Relaxed structures: Pm-3n W(111) on P-3m1 BaMg2Sb2(0001)

3 cells of W(111) on 7 of BaMg2Sb2(0001), with [1-21] along [5-4-10]; the film is strained by +2.4% and +2.4% in the plane and −2.0% along its normal. The learned potential PET-MAD placed the film on the substrate, for up to three pairs of terminations. DFT then relaxed up to 6 Å on each side of the interface, with the rest of the substrate held and the rest of the film rigid, and the same atoms of each slab alone.

The strained slab of Pm-3n W(111) alone (W96), relaxed in r2SCAN+rVV10:
96
Lattice="-2.3879 12.4081 0 -9.5518 -8.2721 0 0 0 24" pbc="T T F"
W -7.879 -3.005 6.987
W -10.485 -1.483 6.993
W -3.317 -0.11 6.993
W -7.848 0.02 6.984
W -0.702 1.396 6.982
W -5.479 3.886 6.988
W -8.101 5.404 7
W -5.467 6.91 6.99
W -3.094 10.789 6.983
W -7.95 -5.622 7.478
W -5.555 1.269 7.481
W -3.159 8.165 7.48
W -10.181 -3.837 8.139
W -3.007 -2.448 8.14
W -5.994 -1.57 8.141
W -10.037 0.924 8.138
W -2.875 2.297 8.142
W -7.786 3.059 8.14
W -10.772 3.945 8.139
W -3.608 5.321 8.142
W -7.651 7.815 8.142
W -8.74 -1.489 8.931
W -1.573 -0.109 8.94
W -6.352 5.404 8.934
W -9.712 -5.926 9.601
W -7.319 -3.946 9.586
W -4.408 -0.118 9.6
W -7.322 0.967 9.6
W -4.93 2.948 9.589
W -9.186 5.399 9.595
W -2.022 6.777 9.598
W -4.934 7.862 9.597
W -2.539 9.843 9.588
W -4.756 -2.871 10.256
W -9.532 2.647 10.258
W -2.371 4.024 10.258
W -9.329 -8.038 11.004
W -9.332 -3.222 11.009
W -2.166 -1.843 11.01
W -6.943 -1.146 11.002
W -9.937 -0.109 11.009
W -2.775 1.268 11.011
W -6.943 3.671 11.01
W -4.555 5.75 11.002
W -7.55 6.784 11.009
W -7.942 -5.627 11.727
W -5.554 1.264 11.727
W -3.165 8.159 11.726
W -6.528 -3.212 12.43
W -4.168 -1.163 12.429
W -8.35 1.281 12.429
W -11.304 2.303 12.43
W -1.186 2.66 12.429
W -4.14 3.682 12.43
W -8.944 4.351 12.429
W -1.78 5.73 12.429
W -5.961 8.175 12.429
W -8.738 -1.491 13.132
W -1.574 -0.112 13.132
W -6.35 5.402 13.132
W -8.544 -7.307 13.843
W -6.184 -5.309 13.843
W -9.095 -4.262 13.841
W -6.156 -0.413 13.843
W -10.96 0.205 13.843
W -3.796 1.584 13.843
W -6.707 2.632 13.841
W -3.768 6.48 13.843
W -4.319 9.525 13.841
W -4.759 -2.873 14.534
W -9.535 2.642 14.534
W -2.371 4.021 14.534
W -7.534 -2.806 15.312
W -10.475 -1.878 15.312
W -3.311 -0.499 15.312
W -8.202 0.204 15.307
W -1.039 1.582 15.307
W -5.146 4.087 15.312
W -8.087 5.015 15.312
W -5.814 7.097 15.307
W -2.758 10.981 15.312
W -7.938 -5.627 15.971
W -5.551 1.267 15.971
W -3.163 8.16 15.971
W -5.505 -4.477 16.499
W -10.169 -4.102 16.497
W -5.769 -1.416 16.494
W -10.281 1.038 16.499
W -3.117 2.417 16.499
W -7.781 2.791 16.497
W -10.544 4.098 16.494
W -3.381 5.477 16.494
W -5.393 9.684 16.497
W -8.741 -1.492 17.135
W -1.577 -0.114 17.135
W -6.353 5.401 17.135

The interface (Ba21Mg42Sb42W96), relaxed in r2SCAN+rVV10:
201
Lattice="-2.3879 12.4081 0 -9.5518 -8.2721 0 0 0 48" pbc="T T F"
Mg -9.556 -2.755 7.163
Mg -4.78 -2.755 7.163
Mg -7.168 1.381 7.163
Mg -2.392 1.381 7.163
Mg -9.556 5.517 7.163
Mg -4.78 5.517 7.163
Mg -2.392 9.653 7.163
Sb -9.554 -5.514 7.696
Sb -7.166 -1.378 7.696
Sb -2.39 -1.378 7.696
Sb -9.554 2.758 7.696
Sb -4.778 2.758 7.696
Sb -7.166 6.894 7.696
Sb -2.39 6.894 7.696
Ba -9.55 -8.269 10
Ba -7.162 -4.133 10
Ba -9.55 0.003 10
Ba -4.774 0.003 10
Ba -7.162 4.139 10
Ba -2.387 4.139 10
Ba -4.774 8.275 10
Sb -9.552 -2.757 12.183
Sb -4.776 -2.757 12.183
Sb -7.164 1.379 12.183
Sb -2.388 1.379 12.183
Sb -9.552 5.515 12.183
Sb -4.776 5.515 12.183
Sb -2.388 9.651 12.183
Mg -9.552 -5.515 13.06
Mg -7.164 -1.379 13.06
Mg -2.388 -1.379 13.06
Mg -9.552 2.757 13.06
Mg -4.776 2.757 13.06
Mg -7.164 6.893 13.06
Mg -2.388 6.893 13.06
Mg -9.552 -2.757 15.079
Mg -4.776 -2.757 15.079
Mg -7.164 1.379 15.079
Mg -2.388 1.379 15.079
Mg -9.552 5.515 15.079
Mg -4.776 5.515 15.079
Mg -2.388 9.651 15.079
Sb -9.552 -5.515 15.956
Sb -7.164 -1.379 15.956
Sb -2.388 -1.379 15.956
Sb -9.552 2.757 15.956
Sb -4.776 2.757 15.956
Sb -7.164 6.893 15.956
Sb -2.388 6.893 15.956
Ba -7.164 -4.136 18.144
Ba -9.552 0 18.144
Ba -4.776 0 18.144
Ba 0 0 18.144
Ba -7.164 4.136 18.144
Ba -2.388 4.136 18.144
Ba -4.776 8.272 18.144
Sb -9.552 -2.757 20.332
Sb -4.776 -2.757 20.332
Sb -7.164 1.379 20.332
Sb -2.388 1.379 20.332
Sb -9.552 5.515 20.332
Sb -4.776 5.515 20.332
Sb -2.388 9.651 20.332
Mg -9.552 -5.515 21.209
Mg -7.164 -1.379 21.209
Mg -2.388 -1.379 21.209
Mg -9.552 2.757 21.209
Mg -4.776 2.757 21.209
Mg -7.164 6.893 21.209
Mg -2.388 6.893 21.209
Mg -9.552 -2.757 23.227
Mg -4.776 -2.757 23.227
Mg -7.164 1.379 23.227
Mg -2.388 1.379 23.227
Mg -9.552 5.515 23.227
Mg -4.776 5.515 23.227
Mg -2.388 9.651 23.227
Sb -9.552 -5.515 24.105
Sb -7.164 -1.379 24.105
Sb -2.388 -1.379 24.105
Sb -9.552 2.757 24.105
Sb -4.776 2.757 24.105
Sb -7.164 6.893 24.105
Sb -2.388 6.893 24.105
Ba -7.291 -4.087 26.104
Ba -7.049 4.223 26.109
Ba -2.369 12.271 26.105
Ba -4.778 0 26.23
Ba -9.506 -0.015 26.515
Ba -2.419 4.106 26.521
Ba -4.781 8.321 26.518
Sb -9.549 5.511 27.733
Sb -5.187 -2.827 28.423
Sb -2.13 1.059 28.427
Sb -7.023 1.766 28.429
Sb -9.559 -3.219 28.912
Sb -5.155 5.777 28.911
Sb -1.99 9.865 28.906
Mg -2.358 6.897 29.319
Mg -3.059 -1.596 29.57
Mg -7.019 -0.694 29.576
Mg -4.257 2.286 29.59
Mg -9.095 -6.921 29.681
Mg -6.214 -5.213 29.687
Mg -8.566 3.845 29.685
W -9.041 1.127 30.448
W -6.02 8.156 30.446
W -1.665 3.101 30.46
W -3.648 9.093 31.146
W -5.809 -2.418 31.234
W -9.393 -1.4 31.158
W -2.14 0.282 31.242
W -6.353 2.103 31.248
W -3.663 4.718 31.156
W -8.542 -4.469 31.296
W -10.98 3.108 31.291
W -6.745 5.476 31.291
W -4.766 0 31.837
W -9.548 5.51 31.864
W -2.384 6.898 32.057
W -5.667 -4.484 32.55
W -3.285 -2.405 32.533
W -7.61 -0.081 32.535
W -0.432 1.471 32.542
W -3.415 2.509 32.539
W -8.224 3.024 32.543
W -10.537 1.073 32.643
W -0.97 4.462 32.64
W -5.207 6.886 32.64
W -7.886 -2.77 33.22
W -5.614 4.081 33.224
W -3.211 11.093 33.226
W -8.313 -5.52 34.001
W -5.315 -1.699 34.008
W -10.111 -1.035 34.049
W -3.028 0.386 34.001
W -5.971 1.316 34.006
W -10.165 3.832 34.004
W -7.786 5.828 33.996
W -3 5.148 34.054
W -3.59 8.3 34.053
W -8.743 1.378 34.696
W -1.595 2.755 34.698
W -6.367 8.281 34.694
W -6.743 -4.112 35.402
W -9.713 -3.113 35.413
W -2.559 -1.708 35.397
W -7.36 -1.064 35.4
W -0.226 0.357 35.404
W -4.401 2.778 35.394
W -7.356 3.766 35.402
W -5.007 5.837 35.412
W -1.995 9.696 35.41
W -4.773 0.002 36.115
W -9.549 5.516 36.115
W -2.385 6.895 36.115
W -9.358 -5.165 36.842
W -5.167 -2.765 36.842
W -9.344 -0.334 36.841
W -2.18 1.045 36.841
W -6.97 1.728 36.842
W -9.943 2.75 36.842
W -2.779 4.128 36.842
W -6.956 6.56 36.841
W -4.582 8.621 36.842
W -7.958 -2.754 37.584
W -5.57 4.139 37.584
W -3.182 11.033 37.584
W -8.899 -7.261 38.244
W -6.61 -5.204 38.249
W -3.584 -1.315 38.249
W -6.511 -0.368 38.244
W -4.222 1.689 38.249
W -8.36 4.2 38.249
W -1.196 5.579 38.249
W -4.123 6.526 38.244
W -1.834 8.583 38.249
W -8.751 1.386 38.893
W -1.587 2.765 38.893
W -6.363 8.279 38.893
W -8.612 -4.413 39.684
W -6.185 -2.495 39.686
W -9.062 -1.347 39.688
W -1.898 0.032 39.688
W -6.224 2.481 39.684
W -10.961 3.02 39.686
W -3.797 4.399 39.686
W -6.674 5.546 39.688
W -3.836 9.374 39.684
W -4.792 0.004 40.417
W -9.568 5.519 40.417
W -2.404 6.898 40.417
W -9.794 -6.585 40.844
W -5.596 -4.771 40.825
W -3.706 -2.39 40.823
W -7.406 0.309 40.844
W -10.372 0.744 40.825
W -3.208 2.122 40.825
W -8.481 3.125 40.823
W -1.317 4.504 40.823
W -5.018 7.202 40.844

The strained slab of Pm-3n W(111) alone (W96), relaxed in r2SCAN+rVV10:
96
Lattice="-2.3879 12.4081 0 -9.5518 -8.2721 0 0 0 24" pbc="T T F"
W -8.749 1.379 6.911
W -1.585 2.758 6.911
W -6.361 8.273 6.911
W -8.346 -4.502 7.611
W -6.253 -2.222 7.605
W -9.263 -1.542 7.588
W -2.099 -0.164 7.588
W -5.958 2.392 7.611
W -11.029 3.293 7.605
W -3.865 4.672 7.605
W -6.875 5.351 7.588
W -3.57 9.285 7.611
W -4.756 0.004 8.102
W -9.532 5.519 8.102
W -2.369 6.898 8.102
W -5.729 -4.427 8.736
W -3.351 -2.458 8.738
W -7.612 0.003 8.738
W -10.505 1.088 8.736
W -0.448 1.381 8.738
W -3.341 2.467 8.736
W -8.127 3.057 8.738
W -0.963 4.436 8.738
W -5.224 6.896 8.738
W -7.951 -2.755 9.546
W -5.563 4.138 9.546
W -3.175 11.032 9.546
W -8.352 -5.546 10.235
W -5.339 -1.709 10.238
W -10.164 -1.012 10.237
W -3.001 0.366 10.237
W -5.964 1.348 10.235
W -10.115 3.806 10.238
W -2.951 5.185 10.238
W -7.777 5.881 10.237
W -3.576 8.241 10.235
W -8.747 1.38 10.928
W -1.583 2.759 10.928
W -6.359 8.274 10.928
W -6.752 -4.121 11.64
W -9.739 -3.111 11.64
W -2.575 -1.732 11.64
W -7.368 -1.032 11.643
W -0.204 0.346 11.643
W -4.364 2.772 11.64
W -7.351 3.783 11.64
W -4.98 5.861 11.643
W -1.976 9.665 11.64
W -4.769 0.001 12.345
W -9.545 5.516 12.345
W -2.381 6.894 12.345
W -9.354 -5.166 13.071
W -5.163 -2.766 13.071
W -9.34 -0.335 13.07
W -2.176 1.044 13.07
W -6.966 1.727 13.071
W -9.939 2.749 13.071
W -2.775 4.127 13.071
W -6.952 6.559 13.07
W -4.579 8.62 13.071
W -7.954 -2.755 13.813
W -5.566 4.138 13.813
W -3.178 11.032 13.813
W -8.895 -7.262 14.474
W -6.606 -5.205 14.479
W -3.58 -1.316 14.479
W -6.507 -0.369 14.474
W -4.218 1.688 14.479
W -8.356 4.199 14.479
W -1.192 5.578 14.479
W -4.119 6.524 14.474
W -1.83 8.582 14.479
W -8.747 1.385 15.122
W -1.583 2.764 15.122
W -6.359 8.278 15.122
W -8.608 -4.414 15.914
W -6.181 -2.496 15.915
W -9.058 -1.348 15.917
W -1.894 0.031 15.917
W -6.22 2.48 15.914
W -10.957 3.019 15.915
W -3.793 4.398 15.915
W -6.67 5.545 15.917
W -3.832 9.373 15.914
W -4.788 0.003 16.646
W -9.564 5.518 16.646
W -2.4 6.897 16.646
W -9.79 -6.586 17.074
W -5.592 -4.772 17.055
W -3.701 -2.391 17.053
W -7.402 0.308 17.074
W -10.368 0.743 17.055
W -3.204 2.121 17.055
W -8.477 3.124 17.053
W -1.313 4.503 17.053
W -5.014 7.201 17.074
